Relaxed structures: P213 CoSi(110) on P3121 Te(10-10)

1 cell of CoSi(110) on 1 of Te(10-10), with [001] along [1-210]; the film is strained by +2.1% and −3.9% in the plane and +0.9% along its normal. The learned potential PET-MAD placed the film on the substrate, for up to three pairs of terminations. DFT then relaxed up to 6 Å on each side of the interface, with the rest of the substrate held and the rest of the film rigid, and the same atoms of each slab alone.

The interface (16 Co, 16 Si and 18 Te atoms), relaxed in r2SCAN+rVV10:
50
Lattice="4.4666 0 0 0 5.9503 0 0 0 48" pbc="T T F"
Te 2.749 5.838 6.588
Te 1.069 1.902 7.501
Te 2.817 3.876 8.613
Te 0.573 5.936 10.509
Te 3.282 1.983 11.522
Te 0.592 3.967 12.548
Te 2.826 0 14.364
Te 1.048 1.983 15.39
Te 2.826 3.967 16.416
Te 0.592 0 18.232
Te 3.282 1.983 19.259
Te 0.592 3.967 20.285
Te 2.826 0 22.101
Te 1.048 1.983 23.127
Te 2.939 4.073 24.192
Te 0.232 0.385 25.634
Te 0.33 4.357 27.7
Te 2.291 1.455 28.305
Si 3.272 4.981 29.563
Co 1.119 5.663 29.893
Si 4.187 1.561 30.104
Co 1.976 2.036 30.775
Co 4.221 3.585 31.036
Si 1.913 4.112 31.557
Co 3.308 5.927 31.609
Si 1.086 0.547 32.197
Si 3.338 2.096 32.597
Co 1.065 2.686 33.191
Si 4.159 4.483 33.186
Co 1.992 5.034 33.801
Co 4.221 0.588 34.093
Si 1.932 1.135 34.73
Co 3.284 2.94 34.727
Si 1.095 3.549 35.329
Si 3.329 5.055 35.711
Si 4.159 1.509 36.289
Co 1.046 5.67 36.291
Co 1.993 2.06 36.926
Co 4.231 3.568 37.182
Si 1.933 4.129 37.842
Co 3.281 5.906 37.82
Si 1.095 0.551 38.433
Si 3.334 2.089 38.796
Co 1.053 2.702 39.31
Si 4.153 4.521 39.51
Co 1.972 5.019 40.035
Co 4.254 0.65 40.248
Si 1.977 1.109 40.91
Co 3.253 2.938 40.881
Si 1.031 3.443 41.449

The strained slab of P213 CoSi(110) alone (16 Co and 16 Si atoms), relaxed in r2SCAN+rVV10:
32
Lattice="4.4666 0 0 0 5.9503 0 0 0 25.6" pbc="T T F"
Si 3.283 5.193 6.807
Si 4.243 1.572 7.33
Co 1.035 5.679 7.403
Co 2.067 2.011 8.023
Co 4.232 3.603 8.232
Si 1.938 4.094 8.789
Co 3.311 5.919 8.962
Si 1.117 0.584 9.488
Si 3.354 2.117 9.858
Si 4.194 4.497 10.449
Co 1.071 2.711 10.474
Co 2.027 5.049 11.101
Co 4.248 0.611 11.38
Si 1.953 1.154 12.011
Co 3.306 2.95 11.996
Si 1.12 3.566 12.612
Si 3.355 5.072 12.994
Si 4.184 1.526 13.572
Co 1.072 5.688 13.574
Co 2.018 2.077 14.209
Co 4.257 3.586 14.465
Si 1.958 4.147 15.125
Co 3.306 5.923 15.103
Si 1.121 0.569 15.716
Si 3.36 2.106 16.079
Co 1.079 2.72 16.593
Si 4.179 4.538 16.793
Co 1.998 5.036 17.318
Co 4.28 0.667 17.531
Si 2.002 1.127 18.193
Co 3.278 2.955 18.164
Si 1.057 3.46 18.732
